Orthorhombic Cs4BaCaCl4IBr3 from first principles

This crystal was built from Cs2CaCl2I2 (I4/mmm; itself a constructed crystal) by replacing 75% of the I by Br in an ordered pattern, then replacing 50% of the Ca by Ba in an ordered pattern.

Method
We optimised the atoms and lattice with plane-wave HSE06 in VASP, keeping the symmetry. We then ran the hybrid PBE0 (VASP) on the result. For comparison we relaxed it with the machine-learned potential MACE-MPA-0.

Computing times, on virtual CPUs of a shared Intel Xeon server
Method | k-points | One run
HSE06 (VASP) | 2×2×2 | 4.8 min on 12 CPUs
r2SCAN (VASP) | 4×4×4 | 5.6 min on 12 CPUs
PBE0 (VASP) | 2×2×2 | 3.2 min on 16 CPUs
MACE-MPA-0 | n/a | under 1 s on 1 CPU
One run is the wall time to compute the 14-atom cell from scratch, at fixed geometry with those k-points, plus any analysis of its bands, orbitals and charges, which differs between methods. Semilocal runs correct the energies, forces and stresses of HSE06 (VASP) for a coarse k-mesh, and a single run's time leaves them out.

A machine-learned potential finds that this structure, once disturbed, distorts and gains at least 5 meV per atom. Spin-orbit coupling is left out of the properties listed below, though the crystal holds I. The formation energy's elemental references include the Br2 molecule and the I2 molecule. PBE0 is a global hybrid on PBE. PBE0 typically makes a semiconductor's gap 0.5 eV too wide. The HSE06 k-mesh is coarse, which can put its gap about 0.05 eV off.

Structure
data_Cs4BaCaCl4IBr3
_symmetry_space_group_name_H-M 'Amm2'
_symmetry_Int_Tables_number 38
_cell_length_a 8.034
_cell_length_b 8.035
_cell_length_c 18.795
_cell_angle_alpha 90
_cell_angle_beta 90
_cell_angle_gamma 90
loop_
_atom_site_label
_atom_site_fract_x
_atom_site_fract_y
_atom_site_fract_z
Cl1 0.2624 0.2622 0.0019
Ba1 0 0 0.0003
Ca1 0.5 0 0.5061
Br1 0 0 0.1687
Br2 0.5 0 0.6598
I1 0.5 0 0.3356
Br3 0 0 0.8317
Cs1 0 0 0.3605
Cs2 0.5 0 0.8554
Cs3 0.5 0 0.1341
Cs4 0 0 0.6404

Properties
Band gap (eV): HSE06 gives 5.17, PBE0 gives 5.88
Formation energy (eV/atom): HSE06 gives −2.223, MACE-MPA-0 gives −2.175
Volume per atom (Å³): HSE06 gives 43.33, MACE-MPA-0 gives 43.74
Harmonic-mean electron mass (m_e): HSE06 gives 0.391

In HSE06 the gap is direct in this ordered cell; the valence edge is mainly I p.

Stability
At 0 K, MACE-MPA-0 finds it unstable, with imaginary vibration at the zone centre (down to 26i cm⁻¹).